Relaxed structures: P21/c Bi2O3(10-1) on P-43m Cu3TaS4(100)

1 cell of Bi2O3(10-1) on 2 of Cu3TaS4(100), with [010] along [011]; the film is strained by +2.8% and −4.4% in the plane and +1.0% along its normal. The learned potential PET-MAD placed the film on the substrate, for up to three pairs of terminations. DFT then relaxed up to 6 Å on each side of the interface, with the rest of the substrate held and the rest of the film rigid, and the same atoms of each slab alone.

The interface (28 Bi, 24 Cu, 42 O, 32 S and 8 Ta atoms), relaxed in r2SCAN+rVV10:
134
Lattice="5.4481 5.4481 0 -5.4481 5.4481 0 0 0 56" pbc="T T F"
Cu 2.723 2.725 7.493
S 1.344 6.791 8.647
S 1.382 1.383 8.656
S -1.34 4.108 8.651
S -1.38 9.514 8.654
Ta -2.722 2.724 9.835
Ta 2.726 2.725 10.025
Cu 0.003 2.796 9.985
Cu 2.644 5.447 9.985
Cu -2.652 5.451 9.984
Cu 0 8.092 9.986
S 4.034 6.858 11.229
S 1.412 9.481 11.23
S 1.392 4.053 11.345
S -1.396 6.84 11.346
Cu 2.724 8.171 12.637
Cu 2.723 2.724 12.715
S 1.391 1.391 14.064
S -1.391 4.057 14.064
S 4.057 4.057 14.064
S 1.391 6.839 14.064
Ta -2.724 2.724 15.397
Cu 0 2.724 15.397
Ta 2.724 2.724 15.397
Cu -2.724 5.448 15.397
Cu 2.724 5.448 15.397
Cu 0 8.172 15.397
S -1.391 1.391 16.73
S -4.057 4.057 16.73
S 1.391 4.057 16.73
S -1.391 6.839 16.73
Cu -2.724 2.724 18.121
Cu 2.724 2.724 18.121
S 1.391 1.391 19.512
S -1.391 4.057 19.512
S 4.057 4.057 19.512
S 1.391 6.839 19.512
Ta -2.724 2.724 20.845
Cu 0 2.724 20.845
Ta 2.724 2.724 20.845
Cu -2.724 5.448 20.845
Cu 2.724 5.448 20.845
Cu 0 8.172 20.845
S -1.391 1.391 22.178
S -4.057 4.057 22.178
S 1.391 4.057 22.178
S -1.391 6.839 22.178
Cu -2.696 8.173 23.555
Cu 2.699 8.177 23.588
S -1.463 4.067 24.942
S -4.028 6.842 24.887
S -1.364 9.472 24.924
S 1.411 6.875 24.984
Cu -0.012 2.717 26.106
Cu -2.749 5.463 26.239
Cu 2.804 5.464 26.187
Ta 2.703 2.736 26.271
Cu -0.012 8.159 26.284
Ta -2.721 2.729 26.378
S 1.297 4.156 27.394
S -1.246 1.367 27.482
S -4.132 4.144 27.613
S -1.421 6.818 27.564
Cu 2.09 8.308 29.181
Bi 3.644 3.894 29.69
O 2.327 6.371 29.679
Bi 0.541 5.524 30.247
O -0.65 7.681 30.526
O 1.714 3.592 30.601
O -3.306 3.502 31.165
O 4.131 4.76 31.558
Bi 3.508 6.886 31.67
Bi -2.432 5.329 32.086
O 1.274 6.338 32.144
O 1.083 1.098 32.305
Bi 0.212 8.377 32.346
Bi 1.606 3.08 32.797
O -0.631 3.835 32.942
O -1.706 7.452 33.258
O 3.5 6.7 33.89
O -3.019 4.852 34.062
Bi -5.16 5.579 34.414
O 0.698 2.178 34.889
Bi -1.314 3.323 34.908
Bi 1.725 5.716 34.894
O 0.605 7.73 34.986
Bi -1.449 7.343 35.435
O 3.34 4.061 35.694
O -0.368 5.09 35.934
O -4.983 5.337 36.626
O 2.205 6.371 36.866
Bi 1.544 8.536 37.123
Bi 1.399 1.704 37.597
O -0.504 8.122 37.576
O -0.609 2.792 37.698
Bi 3.823 4.71 37.673
Bi -0.245 4.866 38.145
O -2.381 5.485 38.405
O 2.044 3.762 38.65
O 1.788 8.378 39.34
O 0.766 1.211 39.587
Bi -1.371 1.827 39.844
O -1.008 3.899 40.297
Bi 0.017 7.422 40.322
Bi -3.019 4.987 40.39
O -1.109 9.467 40.415
Bi 2.292 3.602 40.866
O 1.633 5.768 41.125
O -2.075 6.797 41.365
O -1.242 1.595 42.057
O 0.498 8.078 42.297
Bi -0.163 10.242 42.553
Bi -0.3 3.396 43.03
O 3.236 4.418 43.024
O -2.298 4.51 43.111
Bi 2.113 6.417 43.104
Bi -1.931 6.567 43.587
O 1.362 1.745 43.786
O 0.367 5.408 44.17
O 0.157 10.095 44.732
O -0.953 2.839 44.996
Bi -3.173 3.644 45.232
O -2.687 5.649 45.66
Bi 0.752 1.395 45.79
Bi -1.692 9.129 45.759
O 2.549 5.849 45.991
Bi 0.446 5.169 46.366
O 1.633 3.24 46.507
O -0.251 7.501 46.562
O -3.156 3.23 47.469
O 4.412 4.511 47.611
Bi 3.329 6.52 47.832
Bi 0.441 8.216 48.373
O 1.395 6.162 48.503

The strained slab of P21/c Bi2O3(10-1) alone (28 Bi and 42 O atoms), relaxed in r2SCAN+rVV10:
70
Lattice="5.4481 5.4481 0 -5.4481 5.4481 0 0 0 33.6" pbc="T T F"
O 2.438 5.997 7.323
Bi 3.408 3.936 7.421
Bi 0.509 5.632 7.987
O -0.545 7.64 8.188
O 1.578 3.454 8.335
O 4.111 4.653 9.22
O -3.235 3.456 9.305
Bi 3.411 6.977 9.441
O 1.293 6.295 9.827
Bi -2.365 5.309 10.015
Bi 0.099 8.466 10.043
O -4.378 6.499 10.145
Bi 1.571 3.054 10.562
O -0.655 3.859 10.804
O -1.758 7.496 11.062
O 3.467 6.725 11.621
O -2.98 4.965 12.01
Bi -5.129 5.573 12.22
O 0.685 2.187 12.697
Bi 1.723 5.731 12.694
Bi -1.3 3.294 12.769
O 0.606 7.733 12.781
Bi -1.448 7.351 13.241
O 3.341 4.069 13.5
O -0.367 5.097 13.74
O -4.982 5.344 14.432
O 2.206 6.379 14.672
Bi 1.545 8.543 14.928
Bi 1.4 1.712 15.403
O -0.503 8.13 15.382
O -0.608 2.799 15.504
Bi 3.824 4.717 15.479
Bi -0.244 4.873 15.951
O -2.38 5.493 16.211
O 2.045 3.769 16.456
O 1.789 8.386 17.146
O 0.767 1.218 17.393
Bi -1.37 1.834 17.65
O -1.007 3.906 18.103
Bi 0.019 7.429 18.128
Bi -3.018 4.995 18.196
O -1.108 9.475 18.221
Bi 2.294 3.61 18.672
O 1.634 5.776 18.931
O -2.074 6.804 19.171
O -1.24 1.603 19.863
O 0.5 8.085 20.103
Bi -0.162 10.25 20.359
Bi -0.298 3.403 20.836
O 3.237 4.425 20.83
O -2.297 4.518 20.917
Bi 2.114 6.425 20.91
Bi -1.93 6.575 21.393
O 1.363 1.753 21.592
O 0.368 5.416 21.976
O 0.158 10.103 22.538
O -0.952 2.847 22.802
Bi -3.172 3.651 23.038
O -2.686 5.656 23.466
Bi 0.753 1.402 23.596
Bi -1.69 9.136 23.565
O 2.55 5.857 23.797
Bi 0.448 5.177 24.171
O 1.635 3.248 24.313
O -0.25 7.509 24.368
O -3.155 3.237 25.275
O 4.413 4.519 25.417
Bi 3.33 6.527 25.638
Bi 0.442 8.223 26.179
O 1.396 6.169 26.309
